Relaxed structures: amorphous SiO2/HfO2 with an oxide layer of 75% W and 25% Ga

Each slab has the added oxide between SiO2 below and HfO2 above. Learned potentials melted, quenched and relaxed it. DFT then relaxed only its middle, for up to 12 steps.

A slab (Ga2Hf24O117Si24W6), relaxed in r2SCAN:
173
Lattice="10.5 0 0 0 10.5 0 0 0 30" pbc="T T F"
O 7.79 6.24 5.181
O 4.939 6.402 5.233
O 10.41 6.859 5.172
O 6.233 4.165 5.407
O 9.533 4.225 5.512
O 0.733 9.463 5.543
O 2.525 7.428 5.556
O 2.498 0.951 5.722
Si 6.339 5.727 5.737
O 10.414 1.648 5.828
O 7.831 2.153 5.803
Si 9.263 5.832 5.764
Si 0.988 7.881 5.892
O 5.089 1.95 5.965
Si 1.001 0.464 6.17
Si 9.294 2.764 6.237
Si 6.422 2.822 6.274
Si 3.802 6.824 6.348
Si 3.625 1.691 6.633
O 2.949 3.075 7.12
O 6.349 5.993 7.343
O 4.55 7.909 7.314
O 3.467 5.588 7.382
O 9.305 6.053 7.388
O 0.857 7.606 7.494
O 1.061 4.887 7.731
O 0.977 0.293 7.775
O 7.126 8.416 7.818
O 3.947 0.714 7.867
O 9.174 3.035 7.861
O 6.599 3.22 7.861
Si 2.572 4.368 7.994
Si 5.906 7.375 8.049
Si 0.24 6.236 8.124
O 9.079 9.995 8.507
O 6.504 0.295 8.611
Si 7.905 3.385 8.838
Si 7.565 9.588 8.837
Si 4.949 0.495 9.1
Si 0.085 10.383 9.066
O 2.841 3.943 9.514
O 5.731 7.092 9.625
O 8.261 4.767 9.669
O 0.42 6.378 9.691
O 0.81 9.123 9.789
O 4.455 9.743 9.987
O 4.824 1.777 10.068
O 7.305 2.56 10.108
O 0.059 1.066 10.239
O 7.42 8.992 10.357
Si 5.844 2.729 10.863
Si 6.52 7.729 10.898
O 5.007 4.163 10.954
Si 3.329 4.158 11.052
Si 0.791 5.99 11.213
Si 8.394 5.207 11.25
O 2.295 5.41 11.449
Si 1.023 8.84 11.37
O 7.561 6.604 11.483
Si 4.176 9.416 11.565
O 9.975 5.173 11.654
O 2.612 8.958 11.676
Si 10.36 0.883 11.884
O 5.343 8.286 11.908
O 0.677 7.399 11.996
O 10.354 9.762 12.058
O 3.067 3.091 12.207
O 9.003 1.676 12.269
O 6.293 2.133 12.318
O 7.822 4.143 12.326
O 4.247 0.172 12.569
Si 7.785 2.599 12.801
O 1.138 1.204 12.933
Ga 3.019 1.448 13.01
O 10.371 3.922 14.039
O 9.411 8.007 14.268
O 1.256 9.374 14.314
O 7.693 2.52 14.444
O 1.166 6.175 14.374
O 9.787 0.919 14.682
O 2.802 1.352 14.821
O 6.757 7.64 14.9
W 0.7 7.739 15.022
W 0.992 0.647 15.071
O 2.809 4.089 15.209
O 6.211 4.588 15.169
W 0.979 4.217 15.311
W 8.301 8.015 15.771
Ga 6.102 6.192 15.893
W 6.972 3.065 16.032
O 1.003 2.515 16.077
O 2.235 7.782 16.15
O 4.631 9.337 16.169
O 8.188 9.64 16.345
O 10.149 7.562 16.502
Hf 3.242 2.597 16.607
O 5.194 2.67 16.573
O 0.938 10.44 16.682
O 0.6 5.172 16.803
O 4.501 6.412 16.753
O 7.483 1.592 16.984
O 8.052 4.127 16.959
O 7.691 6.69 17.022
W 3.767 8.214 17.104
O 2.596 1.5 18.203
Hf 8.179 0.28 18.349
O 3.019 4.026 18.332
O 2.776 9.203 18.372
O 10.021 1.345 18.599
O 4.866 7.787 18.634
O 9.799 9.38 18.611
O 6.601 9.719 18.634
O 9.883 3.991 18.703
Hf 1.096 0.119 18.834
O 6.269 4.645 18.815
Hf 1.096 5.16 18.784
Hf 8.299 5.336 18.777
Hf 4.473 5.63 19.101
O 2.55 6.548 19.098
O 10.161 6.451 19.285
O 7.865 1.774 19.825
O 7.784 7.06 19.795
O 4.763 1.815 19.942
Hf 2.958 2.631 20.044
Hf 9.846 2.646 20.129
Hf 9.613 8.193 20.149
Hf 6.294 8.465 20.105
Hf 6.29 3.004 20.178
Hf 3.149 8.204 20.229
O 1.238 1.493 20.401
O 1.216 4.115 20.52
O 1.15 9.151 20.484
O 4.441 4.219 20.611
O 8.168 4.234 20.588
O 4.665 6.819 20.711
O 4.572 9.518 20.689
O 8.113 9.484 20.692
O 2.861 3.035 22.27
O 6.359 3.034 22.27
O 9.86 3.035 22.271
O 2.858 8.285 22.271
O 6.36 8.285 22.273
O 9.86 8.285 22.273
O 2.861 0.31 22.466
O 6.362 0.309 22.465
O 9.859 0.309 22.47
O 2.863 5.56 22.463
O 6.359 5.56 22.466
O 9.861 5.558 22.469
Hf 1.111 4.446 22.754
Hf 4.611 4.446 22.755
Hf 8.109 4.447 22.755
Hf 1.11 9.695 22.757
Hf 4.61 9.697 22.755
Hf 8.11 9.696 22.759
Hf 2.861 1.782 23.853
Hf 6.361 1.781 23.853
Hf 9.86 1.781 23.855
Hf 2.862 7.03 23.853
Hf 6.36 7.031 23.855
Hf 9.861 7.031 23.855
O 1.111 3.072 24.224
O 4.61 3.074 24.226
O 8.106 3.073 24.225
O 1.11 8.321 24.228
O 4.606 8.324 24.225
O 8.11 8.323 24.231
O 1.111 0.633 24.28
O 4.612 0.634 24.279
O 8.109 0.633 24.284
O 1.113 5.881 24.279
O 4.611 5.883 24.282
O 8.109 5.884 24.279

A slab (Ga2Hf24O117Si24W6), relaxed in r2SCAN:
173
Lattice="10.5 0 0 0 10.5 0 0 0 30" pbc="T T F"
O 8.519 3.264 5.243
O 7.074 5.351 5.172
O 4.987 6.878 5.332
O 9.658 9.838 5.364
O 0.181 1.954 5.512
O 0.359 4.674 5.524
O 10.15 7.222 5.535
O 5.812 2.971 5.611
O 3.707 4.437 5.647
O 2.232 6.563 5.602
O 7.643 7.976 5.613
Si 7.146 3.866 5.841
Si 6.57 6.749 5.823
Si 9.993 3.36 5.935
Si 3.713 6.039 5.995
Si 9.18 8.419 6.04
Si 0.732 6.16 6.104
Si 0.029 0.477 6.163
O 3.584 1.677 6.255
Si 4.358 3.107 6.344
O 1.559 10.446 6.372
Si 2.772 0.63 7.214
O 6.54 6.491 7.411
O 9.819 3.483 7.546
O 7.267 3.893 7.466
O 9.779 0.637 7.608
O 3.912 6.239 7.599
O 0.684 6.24 7.734
O 9.44 8.628 7.659
O 3.672 9.899 7.816
O 4.418 3.445 7.915
O 2.139 1.494 8.442
Si 8.556 4.02 8.42
Si 5.299 6.483 8.423
O 8.817 5.601 8.743
Si 9.726 9.904 8.684
O 5.151 7.981 9.042
Si 10.383 5.97 9.091
Si 3.996 9.089 9.225
O 0.759 9.661 9.178
Si 4.638 3.987 9.44
O 5.564 5.315 9.462
O 8.397 3.3 9.8
Si 1.432 1.362 9.931
O 3.199 4.535 9.916
O 0.543 4.761 9.931
O 2.724 8.273 9.916
O 10.262 1.289 9.963
O 0.174 7.246 10.035
O 8.815 9.45 9.976
Si 1.16 8.508 10.246
O 4.535 10.146 10.341
O 7.654 1.017 10.481
O 5.388 2.99 10.47
Si 8.943 2.039 10.566
Si 1.853 4.249 10.74
O 1.686 2.67 10.788
O 2.161 0.297 10.931
Si 7.909 10.062 11.18
O 6.973 6.243 11.536
Si 3.653 0.222 11.589
O 6.809 8.979 11.679
O 0.649 8.848 11.792
O 4.188 1.61 12.145
O 9.21 2.481 12.094
Si 5.355 2.733 12.1
O 1.963 4.764 12.227
O 8.509 0.058 12.637
O 6.709 2.105 12.791
O 5.041 4.141 12.806
W 6.83 7.388 12.751
O 3.615 9.712 12.84
O 8.795 7.682 12.929
O 4.918 7.426 12.991
Si 8.227 1.627 13.064
O 2.252 7.504 13.2
W 0.072 7.855 13.263
Si 3.638 8.311 13.609
Ga 2.127 5.683 13.699
O 0.297 6.185 13.883
Ga 5.15 5.287 14.162
O 6.814 6.111 14.22
O 8.764 1.853 14.564
O 4.665 2.077 14.669
O 0.063 8.874 14.683
O 6.833 8.621 14.834
O 3.493 5.502 14.896
O 3.724 8.328 15.189
O 8.77 7.061 16.228
W 7.016 7.544 16.217
O 6.87 1.824 16.264
W 5.024 1.927 16.331
O 0.13 1.599 16.389
W 8.778 1.587 16.403
O 5.54 6.439 16.443
O 1.459 6.89 16.522
O 2.848 1.69 16.614
Hf 3.466 7.006 16.733
Hf 0.073 8.133 16.743
O 8.703 10.383 16.931
O 1.256 9.786 16.989
O 4.93 0.272 17.079
O 4.901 3.538 17.152
W 1.562 0.986 17.565
O 8.725 2.962 17.599
O 7.014 8.518 17.706
O 3.881 8.338 18.038
O 3.179 5.502 18.286
O 1.105 2.466 18.677
O 10.103 8.066 18.676
O 6.839 5.743 18.784
O 2.934 0.441 18.895
O 10.214 0.387 18.93
Hf 4.814 9.84 18.894
O 6.835 0.269 19.025
Hf 4.96 4.665 18.978
O 10.187 5.152 18.982
Hf 8.271 4.294 19.145
Hf 8.588 9.676 19.133
O 6.405 3.232 19.432
Hf 1.702 4.476 19.444
O 3.567 3.426 19.742
O 5.543 8.533 20.207
Hf 10.043 6.755 20.344
O 8.669 2.84 20.436
O 8.389 8.122 20.442
Hf 6.868 1.611 20.484
Hf 10.375 1.685 20.491
Hf 6.618 6.986 20.509
Hf 2.98 1.701 20.565
O 4.89 0.791 20.743
O 5.151 5.562 20.819
O 1.339 5.868 20.814
O 8.552 0.354 20.913
O 8.448 5.579 20.877
O 1.43 0.458 21.024
O 1.355 3.107 20.952
O 3.203 1.593 22.589
O 6.708 1.589 22.588
O 10.206 1.592 22.592
O 3.203 6.843 22.59
O 6.708 6.84 22.586
O 10.209 6.841 22.586
O 3.206 4.314 22.785
O 6.706 4.312 22.779
O 10.207 4.312 22.787
O 3.205 9.565 22.788
O 6.707 9.561 22.782
O 10.206 9.564 22.782
Hf 1.454 0.179 23.074
Hf 4.957 0.177 23.071
Hf 8.456 0.179 23.073
Hf 1.457 5.429 23.074
Hf 4.957 5.428 23.07
Hf 8.457 5.427 23.068
Hf 3.206 2.841 24.174
Hf 6.706 2.842 24.172
Hf 10.206 2.841 24.178
Hf 3.205 8.091 24.175
Hf 6.707 8.09 24.172
Hf 10.205 8.09 24.172
O 1.456 1.547 24.549
O 4.956 1.545 24.543
O 8.457 1.546 24.548
O 1.454 6.796 24.549
O 4.958 6.794 24.544
O 8.457 6.796 24.541
O 1.457 3.989 24.602
O 4.957 3.987 24.597
O 8.453 3.989 24.599
O 1.453 9.239 24.6
O 4.957 9.236 24.598
O 8.455 9.238 24.599

A slab (Ga2Hf24O117Si24W6), relaxed in r2SCAN:
173
Lattice="10.5 0 0 0 10.5 0 0 0 30" pbc="T T F"
O 1.726 0.815 5.194
O 8.563 4.352 5.248
O 8.873 7.211 5.327
O 9.904 9.843 5.316
O 4.494 1.259 5.393
O 7.326 1.817 5.518
O 9.898 2.016 5.553
O 2.766 3.223 5.575
O 5.592 3.574 5.8
Si 0.227 0.651 5.856
Si 2.967 1.622 5.886
Si 8.563 2.838 5.934
Si 8.208 5.837 5.904
O 6.58 5.995 5.857
Si 5.797 2.002 6.061
O 1.761 5.754 6.08
Si 9.53 8.482 6.143
Si 2.728 4.519 6.529
Si 5.654 4.928 6.665
O 0.451 7.987 6.697
O 4.114 5.325 6.79
Si 1.43 6.865 7.231
O 8.553 8.902 7.356
O 0.432 0.506 7.472
O 2.876 1.287 7.481
O 8.455 3.114 7.547
O 8.64 5.703 7.475
O 5.712 1.647 7.632
O 2.188 3.916 7.944
O 2.737 7.598 7.862
O 6.353 4.644 8.111
Si 7.969 4.474 8.322
Si 1.719 0.686 8.456
O 0.811 6.047 8.483
O 6.681 10.021 8.774
Si 8.082 9.222 8.854
Si 6.032 0.985 9.039
O 2.479 9.879 9.005
Si 1.645 4.824 9.175
Si 2.645 8.327 9.344
O 9.022 10.371 9.586
O 8.079 7.839 9.667
O 1.098 1.306 9.815
O 7.174 1.798 9.846
O 8.496 4.522 9.854
O 4.76 1.123 10.016
O 0.592 3.985 10.023
O 2.906 5.204 10.115
O 1.276 7.915 10.174
O 3.994 8.101 10.215
Si 8.437 1.074 10.52
O 9.398 2.295 10.843
Si 9.677 3.866 10.757
Si 7.957 7.692 11.283
Si 1.378 0.933 11.38
Si 4.375 1.873 11.413
O 4.585 3.497 11.4
O 6.39 8.072 11.537
Si 0.506 8.375 11.537
O 2.798 1.65 11.578
Si 3.626 4.853 11.553
Si 4.776 7.788 11.621
O 9.317 8.684 11.704
O 1.123 9.874 11.721
O 4.473 6.206 11.948
O 8.054 0.39 11.953
O 8.316 6.307 11.954
O 10.104 4.366 12.299
O 4.992 1.002 12.642
O 0.579 1.663 12.617
O 2.492 4.518 12.639
O 0.658 7.209 12.617
O 4.244 8.874 12.718
Ga 1.143 3.417 12.999
Ga 9.754 6.104 13.051
W 8.756 10.08 13.494
Si 4.354 10.282 13.552
O 2.77 0.204 13.901
O 7.925 8.675 13.973
O 10.466 10.077 14.265
O 8.583 3.362 14.459
O 8.089 0.764 14.579
O 1.594 2.689 14.678
O 9.444 6.073 14.808
W 1.263 0.878 14.851
O 5.263 10.135 14.861
W 8.294 2.42 15.85
O 10.226 1.694 15.92
O 6.459 2.517 15.919
O 2.023 0.49 16.359
O 0.604 4.906 16.41
O 5.388 5.006 16.628
W 9.809 6.163 16.625
O 5.72 8.024 16.595
O 3.131 3.282 16.673
O 7.831 6.449 16.713
O 0.087 7.668 16.746
Hf 6.045 10.075 16.719
Hf 1.237 3.076 17.023
O 7.788 0.631 17.066
O 8.682 3.568 17.217
O 4.658 0.874 17.279
Hf 4.952 2.961 17.266
W 6.132 6.434 17.354
O 1.433 1.653 18.581
O 9.6 5.823 18.567
O 4.196 9.185 18.647
O 2.156 6.474 18.676
O 4.745 6.742 18.75
O 6.625 9.683 18.73
Hf 3.207 0.662 18.772
O 0.856 4.004 18.777
O 6.596 2.675 18.861
O 6.913 5.665 18.909
O 3.973 2.573 18.998
O 1.901 9.352 19.047
Hf 7.994 0.687 19.116
Hf 8.347 4.13 19.307
W 3.068 7.835 19.363
O 9.232 2.22 19.605
O 9.373 9.886 19.681
Hf 0.671 5.623 20.098
Hf 0.618 2.639 20.318
O 4.309 0.606 20.466
Hf 5.335 2.634 20.516
Hf 5.618 9.45 20.466
Hf 0.531 9.55 20.524
Hf 5.645 5.936 20.551
O 4.472 4.401 20.681
O 9.708 4.397 20.73
O 1.422 7.635 20.786
O 6.889 0.664 20.887
O 6.983 4.228 20.946
O 4.021 7.776 20.904
O 1.441 0.763 20.95
O 1.761 4.222 21.016
O 6.694 7.766 20.964
O 0.455 2.486 22.603
O 5.705 2.486 22.609
O 0.453 5.987 22.605
O 5.702 5.989 22.61
O 0.452 9.486 22.604
O 5.701 9.487 22.61
O 2.983 2.487 22.803
O 8.232 2.488 22.807
O 2.981 5.987 22.803
O 8.23 5.99 22.807
O 2.98 9.487 22.804
O 8.229 9.488 22.807
Hf 1.869 0.737 23.087
Hf 7.119 0.738 23.095
Hf 1.87 4.235 23.088
Hf 7.12 4.238 23.093
Hf 1.868 7.737 23.088
Hf 7.117 7.738 23.097
Hf 4.455 2.486 24.194
Hf 9.707 2.487 24.191
Hf 4.453 5.986 24.194
Hf 9.706 5.987 24.191
Hf 4.452 9.486 24.194
Hf 9.706 9.487 24.191
O 0.501 0.738 24.559
O 3.308 0.738 24.617
O 5.75 0.737 24.567
O 8.56 0.738 24.62
O 0.501 4.235 24.559
O 3.309 4.237 24.618
O 5.75 4.236 24.564
O 8.562 4.24 24.619
O 0.501 7.737 24.562
O 3.308 7.737 24.616
O 5.749 7.737 24.569
O 8.561 7.739 24.62

A slab (Ga2Hf24O117Si24W6), relaxed in r2SCAN:
173
Lattice="10.5 0 0 0 10.5 0 0 0 30" pbc="T T F"
O 9.453 1.031 5.19
O 2.692 1.472 5.202
O 0.976 9.902 5.182
O 3.265 4.152 5.425
O 4.354 6.725 5.448
O 9.105 8.671 5.389
O 3.424 9.337 5.375
O 8.498 3.562 5.571
Si 9.963 10.041 5.701
O 0.69 3.065 5.82
Si 2.359 10.477 5.797
O 5.934 4.643 5.86
O 8.193 6.123 5.915
Si 9.647 2.476 5.985
Si 2.338 2.895 5.952
Si 4.397 5.188 6.063
Si 4.208 8.184 6.195
Si 7.524 4.675 6.3
Si 8.807 7.499 6.522
O 5.645 8.907 6.473
O 9.979 10.101 7.324
O 2.252 0.192 7.429
O 10.143 7.243 7.385
O 9.347 2.107 7.548
O 2.799 2.696 7.509
O 3.351 7.867 7.548
O 3.961 5.355 7.631
O 7.769 8.031 7.629
O 7.481 0.161 7.675
Si 6.704 9.219 7.658
O 7.533 4.379 7.886
Si 9.003 0.622 8.105
Si 2.952 1.328 8.374
Si 3.072 6.487 8.383
O 1.5 6.109 8.517
O 4.458 0.77 8.637
Si 0.404 7.287 8.812
O 6.037 9.102 9.132
O 1.746 1.364 9.43
Si 7.397 3.721 9.397
O 1.134 8.61 9.384
O 6.094 2.718 9.532
O 9.244 0.248 9.643
O 3.744 6.708 9.839
O 8.758 2.947 9.926
Si 4.975 1.631 10.006
O 9.867 6.832 10.005
O 7.163 4.85 10.562
Si 6.068 9.477 10.695
O 3.626 2.263 10.772
O 5.568 0.498 10.962
Si 2.015 1.734 10.959
Ga 1.507 9.233 11.063
Si 8.956 10.32 11.161
Si 9.621 2.722 11.323
O 0.766 2.761 11.313
Si 3.941 7.331 11.308
O 7.567 9.536 11.326
O 5.188 8.364 11.422
Si 9.681 7.327 11.528
O 9.967 9.019 11.566
O 1.861 0.356 11.762
O 9.194 1.234 11.934
O 2.609 8.043 11.853
Si 7.906 5.101 11.981
O 8.288 6.677 12.042
O 9.104 4.009 12.197
O 4.336 6.085 12.277
O 0.262 6.729 12.544
O 6.94 4.859 13.301
O 4.255 3.861 13.641
Si 3.739 5.451 13.612
O 6.503 2.107 13.76
O 2.168 5.646 13.764
O 0.836 8.789 14.037
W 5.981 3.627 14.267
W 0.994 7.115 14.268
O 4.12 0.326 14.419
O 4.407 6.059 14.963
O 10.115 6.569 15.258
O 2.291 7.416 15.824
O 1.788 10.233 15.882
W 3.603 0.564 16.026
O 6.178 3.753 16.028
O 2.848 2.196 16.247
Si 3.412 6.276 16.271
O 2.586 4.966 16.637
O 7.324 6.289 16.564
O 9.493 1.642 16.711
O 6.159 8.754 16.828
O 5.155 0.905 16.935
O 9.142 4.344 17.011
Hf 9.322 6.378 17.153
O 4.497 6.641 17.441
O 10.478 8.286 17.362
W 1.502 9.31 17.431
O 3.499 9.615 17.432
W 6.285 7.27 17.715
Hf 2.551 3.415 17.882
Ga 6.172 3.755 17.913
W 9.304 2.788 17.953
O 0.881 0.14 18.371
O 7.446 2.575 18.4
O 4.45 3.676 18.386
O 0.629 3.008 18.479
O 0.194 6.01 18.553
O 8.171 7.353 18.639
Hf 5.421 10.198 18.598
O 1.979 8.31 19.021
O 7.339 10.258 18.991
O 6.329 5.235 19.091
O 5.853 8.182 19.288
O 2.67 1.805 19.416
O 2.439 4.763 19.507
O 9.349 1.555 19.642
O 5.483 1.448 19.709
O 9.239 4.133 19.717
Hf 0.026 7.719 19.761
Hf 0.788 1.337 20.148
Hf 4.314 4.875 20.18
Hf 0.532 4.874 20.332
O 4.144 9.908 20.275
Hf 7.43 1.442 20.361
O 9.47 9.197 20.392
Hf 7.594 8.617 20.53
Hf 7.81 5.121 20.701
O 4.15 6.739 20.779
Hf 3.069 8.3 20.791
Hf 3.866 1.423 20.944
O 9.523 6.326 20.866
O 1.396 6.914 21.09
O 0.981 3.09 21.196
O 6.965 3.301 21.159
O 6.866 6.81 21.238
O 1.595 10.333 21.17
O 4.222 3.31 21.287
O 6.757 10.26 21.315
O 2.733 1.494 22.825
O 7.984 1.493 22.826
O 2.733 4.988 22.823
O 7.982 4.99 22.828
O 2.731 8.493 22.82
O 7.98 8.491 22.825
O 0.205 1.497 23.021
O 5.455 1.489 23.014
O 0.203 4.992 23.019
O 5.454 4.986 23.019
O 0.203 8.493 23.021
O 5.453 8.487 23.017
Hf 1.323 3.244 23.309
Hf 6.573 3.238 23.307
Hf 1.317 6.742 23.304
Hf 6.569 6.738 23.308
Hf 1.319 10.244 23.307
Hf 6.57 10.239 23.307
Hf 3.987 1.488 24.408
Hf 9.236 1.493 24.412
Hf 3.984 4.986 24.408
Hf 9.235 4.99 24.412
Hf 3.982 8.487 24.405
Hf 9.232 8.491 24.411
O 2.692 3.242 24.784
O 5.134 3.235 24.833
O 7.941 3.241 24.784
O 10.384 3.244 24.837
O 2.688 6.743 24.776
O 5.129 6.736 24.832
O 7.937 6.744 24.783
O 10.38 6.74 24.833
O 2.689 10.239 24.78
O 5.131 10.238 24.83
O 7.939 10.242 24.783
O 10.38 10.243 24.832

A slab (Ga2Hf24O117Si24W6), relaxed in r2SCAN:
173
Lattice="10.5 0 0 0 10.5 0 0 0 30" pbc="T T F"
O 9.097 1.572 5.12
O 8.231 4.339 5.209
O 7.171 6.848 5.21
O 8.261 9.441 5.266
O 0.413 10.182 5.51
Si 9.341 0.075 5.771
Si 8.939 3.014 5.912
O 5.529 4.785 5.881
Si 7.1 5.345 5.891
Si 7.196 8.347 5.898
O 5.653 8.899 5.916
O 3.192 10.084 5.861
O 5.599 0.946 6.095
O 2.897 3.779 6.333
O 10.487 3.394 6.423
Si 4.717 10.113 6.481
Si 1.708 10.411 6.493
O 1.726 1.472 6.932
O 7.702 2.66 6.936
Si 4.393 4.19 6.939
Si 1.526 3.075 6.997
Si 6.295 1.896 7.233
O 9.164 0.213 7.389
O 7.702 8.119 7.428
O 7.541 5.536 7.45
O 5.116 2.912 7.635
O 1.435 9.415 7.75
O 4.487 10.1 8.09
O 4.138 5.215 8.172
O 6.744 0.899 8.424
Si 7.386 6.855 8.394
O 1.603 3.578 8.53
Si 8.28 0.438 8.71
O 5.848 6.997 8.893
Si 1.323 9.163 9.338
O 0.782 7.623 9.366
Si 4.796 5.895 9.456
O 8.556 6.888 9.493
O 3.365 1.544 9.639
O 9.122 1.484 9.628
Si 3.979 10.478 9.581
O 7.892 9.669 9.702
Si 2.257 2.792 9.873
O 10.066 4.836 9.932
O 2.767 9.469 9.983
O 0.265 10.077 10.172
O 5.575 4.764 10.289
O 3.639 6.463 10.42
W 10.226 6.461 10.393
O 5.239 9.963 10.479
O 1.022 2.08 10.642
Si 10.298 1.058 10.653
O 2.81 3.983 10.832
Si 6.771 9.604 10.889
O 6.966 2.93 11.353
Si 2.76 5.514 11.433
O 1.264 6.105 11.452
Si 6.37 4.409 11.631
O 6.941 8.186 11.691
O 7.486 5.549 11.823
O 7.142 0.291 11.929
O 9.434 7.193 11.913
O 9.686 1.08 12.19
O 4.874 1.62 12.29
Si 6.445 1.702 12.285
Si 7.88 7.024 12.344
O 3.354 5.685 12.929
O 5.523 4.346 13.016
O 2.578 10.266 13.389
Ga 3.624 1.306 13.519
O 7.266 2.075 13.687
O 2.456 2.679 13.689
W 9.059 1.658 13.838
Si 4.533 5.254 13.955
O 7.925 6.962 13.954
O 10.414 2.874 14.082
O 0.367 8.835 14.198
O 5.462 6.504 14.501
O 9.131 0.283 14.798
Si 1.359 2.519 14.832
W 1.682 9.662 14.867
O 4.406 1.031 15.112
Si 6.919 6.649 15.17
O 3.021 8.31 15.23
O 1.2 0.958 15.292
O 4.005 4.57 15.293
O 8.597 2.837 15.712
O 7.322 5.265 16.036
O 1.467 3.41 16.159
O 7.187 7.84 16.211
O 6.809 10.422 16.332
O 1.488 9.385 16.829
Hf 5.013 0.872 16.86
W 7.902 3.768 16.995
Hf 2.988 4.382 16.992
O 2.324 6.375 16.959
W 3.128 8.021 17.067
O 4.147 9.668 17.301
O 4.708 7.131 17.388
W 7.659 9.233 17.39
O 9.384 9.394 17.361
O 6.693 2.505 17.466
O 4.128 2.697 17.458
O 9.263 3.88 18.178
O 4.268 4.858 18.739
O 7.259 0.007 18.782
O 1.728 4.237 18.772
O 6.876 4.712 18.811
O 7.387 7.858 18.771
O 2.242 8.32 18.811
Hf 0.674 9.915 18.846
O 1.804 1.144 18.881
O 9.799 1.06 18.925
Hf 5.345 3.106 19.113
O 4.831 1.043 19.178
Hf 0.449 2.743 19.246
Hf 5.585 6.484 19.175
O 4.99 8.34 19.596
Ga 5.608 10.013 19.905
O 9.582 9.396 20.146
O 9.376 6.151 20.278
Hf 8.346 0.977 20.371
Hf 8.237 4.572 20.429
Hf 2.808 4.792 20.443
Hf 3.07 1.143 20.516
O 6.906 2.59 20.564
O 9.424 2.91 20.62
O 4.042 3.019 20.626
Hf 8.423 7.85 20.552
Hf 3.166 8.154 20.609
O 4.186 6.323 20.659
O 1.616 9.88 20.797
O 1.556 2.788 20.949
O 6.873 6.287 20.924
O 1.709 6.393 20.993
O 7.055 9.836 21.054
O 4.111 9.995 21.087
O 2.77 1.075 22.589
O 8.023 1.082 22.596
O 2.773 4.579 22.59
O 8.023 4.573 22.596
O 2.772 8.077 22.594
O 8.022 8.077 22.595
O 0.243 1.076 22.785
O 5.495 1.078 22.785
O 0.245 4.578 22.787
O 5.495 4.576 22.789
O 0.243 8.077 22.788
O 5.496 8.076 22.79
Hf 1.359 2.827 23.071
Hf 6.612 2.827 23.081
Hf 1.36 6.328 23.077
Hf 6.609 6.326 23.079
Hf 1.36 9.827 23.075
Hf 6.609 9.828 23.076
Hf 4.023 1.075 24.175
Hf 9.275 1.077 24.179
Hf 4.023 4.575 24.177
Hf 9.275 4.576 24.18
Hf 4.024 8.075 24.178
Hf 9.274 8.076 24.179
O 2.729 2.828 24.544
O 2.729 9.831 24.55
O 7.979 9.83 24.55
O 5.17 2.824 24.603
O 7.98 2.83 24.559
O 10.423 2.826 24.6
O 2.729 6.327 24.552
O 5.171 6.325 24.603
O 7.98 6.328 24.552
O 10.421 6.327 24.603
O 5.17 9.826 24.6
O 10.421 9.827 24.603
